Relaxed structures from a DFT study of the aqueous cleavage of the Si-O bond of Si(OSiH3)2(CH3)-OSiH3 (a cluster model of a low-k organosilicate) by H2PO4⁻; 3 further explicit waters

They can include metastable forms and fragments. Learned potentials proposed many of the starting structures.

The reactants' complex (1 C, 20 H, 10 O, 1 P and 4 Si atoms, charge -1, singlet), relaxed in B3LYP-D4 in a continuum of water:
36
pbc="F F F"
C 3.296 -0.776 1.097
Si 1.528 -0.524 0.665
O 1.046 -1.524 -0.542
Si 1.399 -1.852 -2.129
O 1.263 1.017 0.126
Si 1.929 2.534 0.277
O 0.549 -0.815 1.925
Si -0.452 -0.288 3.119
O -0.78 0.806 -1.753
P -2.262 1.044 -1.163
O -3.189 0.382 -2.145
O -2.258 0.289 0.245
O -2.487 2.499 -0.865
O -1.478 3.616 1.391
O -2.854 -2.272 -2.483
O -1.722 -2.292 0.013
H 3.606 -0.089 1.901
H 3.94 -0.597 0.221
H 3.461 -1.808 1.444
H 2.418 -2.927 -2.18
H 0.157 -2.305 -2.79
H 1.928 -0.635 -2.788
H 3.36 2.478 -0.103
H 1.804 2.996 1.678
H 1.187 3.424 -0.639
H -1.732 -1.026 3.047
H -0.692 1.167 2.979
H 0.199 -0.551 4.424
H -2.085 -2.418 -0.9
H -2.084 -0.7 0.186
H -1.193 2.881 1.953
H -1.832 3.18 0.574
H -0.065 0.991 -1.105
H -2.164 -2.396 -3.151
H -0.757 -2.225 -0.105
H -2.982 -1.286 -2.425

The products' complex (1 C, 20 H, 10 O, 1 P and 4 Si atoms, charge -1, singlet), relaxed in B3LYP-D4 in a continuum of water:
36
pbc="F F F"
C 1.522 2.208 -0.012
Si 0.048 1.123 -0.074
O -0.977 1.517 -1.273
Si -2.016 1.13 -2.49
O -0.784 1.23 1.341
Si -2.33 1.579 1.827
O 1.288 -1.398 -3.708
Si 2.248 -0.096 -3.403
O 0.537 -0.437 -0.257
P -0.142 -1.89 -0.407
O -1.547 -1.759 0.321
O -0.428 -2.123 -1.863
O 0.759 -2.856 0.307
O 2.426 -1.801 2.143
O 0.547 -0.29 3.438
O -1.485 -2.016 2.93
H 1.214 3.255 0.139
H 2.171 1.915 0.828
H 2.106 2.146 -0.942
H -2.991 0.117 -2.025
H -1.265 0.609 -3.654
H -2.732 2.368 -2.875
H -3.308 0.826 1.01
H -2.578 3.033 1.68
H -2.441 1.188 3.249
H 1.453 1.137 -3.177
H 3.114 -0.31 -2.214
H 3.104 0.09 -4.599
H -1.526 -1.848 1.328
H 0.633 -1.68 -3.001
H 1.844 -2.196 1.439
H 3.078 -1.272 1.659
H 0.231 0.36 2.784
H 1.278 -0.777 2.98
H -2.292 -1.684 3.352
H -0.761 -1.399 3.219

An intermediate (1 C, 20 H, 10 O, 1 P and 4 Si atoms, charge -1, singlet), relaxed in B3LYP-D4 in a continuum of water:
36
pbc="F F F"
C -0.595 -2.34 -0.578
Si -0.662 -0.649 0.215
O 0.731 0.013 0.896
Si 1.098 0.313 2.478
O -2.028 0.343 0.037
Si -3.227 0.64 1.142
O -1.245 -1.142 1.809
Si -1.592 -2.43 2.732
O 0.465 1.474 -3.456
P -0.232 1.395 -2.138
O -1.799 1.617 -2.323
O -0.046 0.052 -1.429
O 0.163 2.581 -1.168
O 2.698 -0.122 -3.414
O 3.06 0.128 -0.669
O 2.695 2.796 -0.601
H 0.397 -2.504 -1.028
H -0.804 -3.172 0.109
H -1.328 -2.385 -1.401
H 0.093 1.19 3.122
H 1.259 -0.928 3.273
H 2.402 1.021 2.459
H -4.131 1.603 0.461
H -2.718 1.276 2.377
H -4.014 -0.569 1.475
H -2.73 -3.216 2.182
H -0.43 -3.352 2.861
H -1.966 -1.961 4.092
H -2.238 1.22 -1.53
H 2.909 -0.052 -1.626
H 2.429 -1.006 -3.706
H 1.884 0.434 -3.506
H 2.192 -0.01 -0.231
H 2.963 1.836 -0.636
H 3.193 3.231 -1.31
H 1.154 2.678 -0.969

A reactant or product on its own (1 C, 11 H, 6 O, 1 P and 3 Si atoms, singlet), relaxed in B3LYP-D4 in a continuum of water:
22
pbc="F F F"
C -0.73 -0.985 2.664
Si -0.176 -0.498 0.991
O 1.411 -0.743 0.765
Si 2.838 -0.243 0.106
O -1.022 -1.239 -0.179
Si -1.051 -1.755 -1.747
O -0.439 1.152 0.819
P -0.574 2.155 -0.37
O -0.175 3.528 -0.023
O -2.054 2.029 -0.922
O 0.27 1.426 -1.49
H -0.549 -2.059 2.827
H -0.181 -0.418 3.431
H -1.807 -0.79 2.786
H 2.881 -0.595 -1.332
H 3.928 -0.94 0.825
H 2.981 1.222 0.272
H -1.665 -3.102 -1.769
H 0.328 -1.821 -2.285
H -1.867 -0.821 -2.555
H -2.709 2.597 -0.477
H 0.365 1.9 -2.336
